Tetragonal NaLiHgTe2 from first principles

NaLiHgTe2 was modelled from NaAgHgTe2 (P-4m2; itself a randomly generated crystal) by replacing Ag by Li.

Structure relaxed by PBEsol in the program VASP. Also run on that structure: the hybrid PBE0 (VASP) and r2SCAN (GPAW). Relaxed separately: the machine-learned potential PET-OMAD-S.

Computing times, on virtual CPUs of a shared server
Method | k-points | One run
PBEsol (VASP) | 6×6×4 | not given
r2SCAN (GPAW) | 6×6×4 | 2.2 min on 2 CPUs
PBE0 (VASP) | 3×3×2 | not given
PET-OMAD-S | n/a | under 1 s on 1 CPU
One run is the wall time to compute the 5-atom cell from scratch, at fixed geometry with those k-points, plus any analysis of its bands, orbitals and charges, which differs between methods.

Spin-orbit coupling is left out of the properties listed below, though the crystal holds Hg and Te.

Property | Method and value
Band gap (eV) | PBEsol gives 0.33, PBE0 gives 1.80, r2SCAN gives 0.81
Formation energy (eV/atom) | PBEsol gives −0.514, PET-OMAD-S gives −0.520
Volume per atom (Å³) | PBEsol gives 30.14, PET-OMAD-S gives 30.17
Bulk modulus (GPa) | PBEsol gives 30, PET-OMAD-S gives 29
Harmonic-mean electron mass (m_e) | PBEsol gives 0.062, r2SCAN gives 0.118
Harmonic-mean hole mass (m_e) | PBEsol gives 0.17, r2SCAN gives 0.30
Shear modulus (GPa) | PBEsol gives 11, PET-OMAD-S gives 12
Debye temperature from elasticity (K) | PBEsol gives 157, PET-OMAD-S gives 159
Highest TO phonon at Γ (cm⁻¹) | PBEsol gives 272, PET-OMAD-S gives 274

In PBEsol the gap is direct; the valence edge is mainly Te p; the conduction edge is mainly Hg s and Te s.

At 0 K, PBEsol finds no imaginary vibration at the zone centre.

data_NaLiHgTe2
_symmetry_space_group_name_H-M 'P-4m2'
_symmetry_Int_Tables_number 115
_cell_length_a 4.737
_cell_length_b 4.737
_cell_length_c 6.715
_cell_angle_alpha 90
_cell_angle_beta 90
_cell_angle_gamma 90
loop_
_atom_site_label
_atom_site_fract_x
_atom_site_fract_y
_atom_site_fract_z
Na1 0.5 0.5 0.5
Li1 0 0 0.5
Te1 0 0.5 0.2411
Hg1 0.5 0.5 0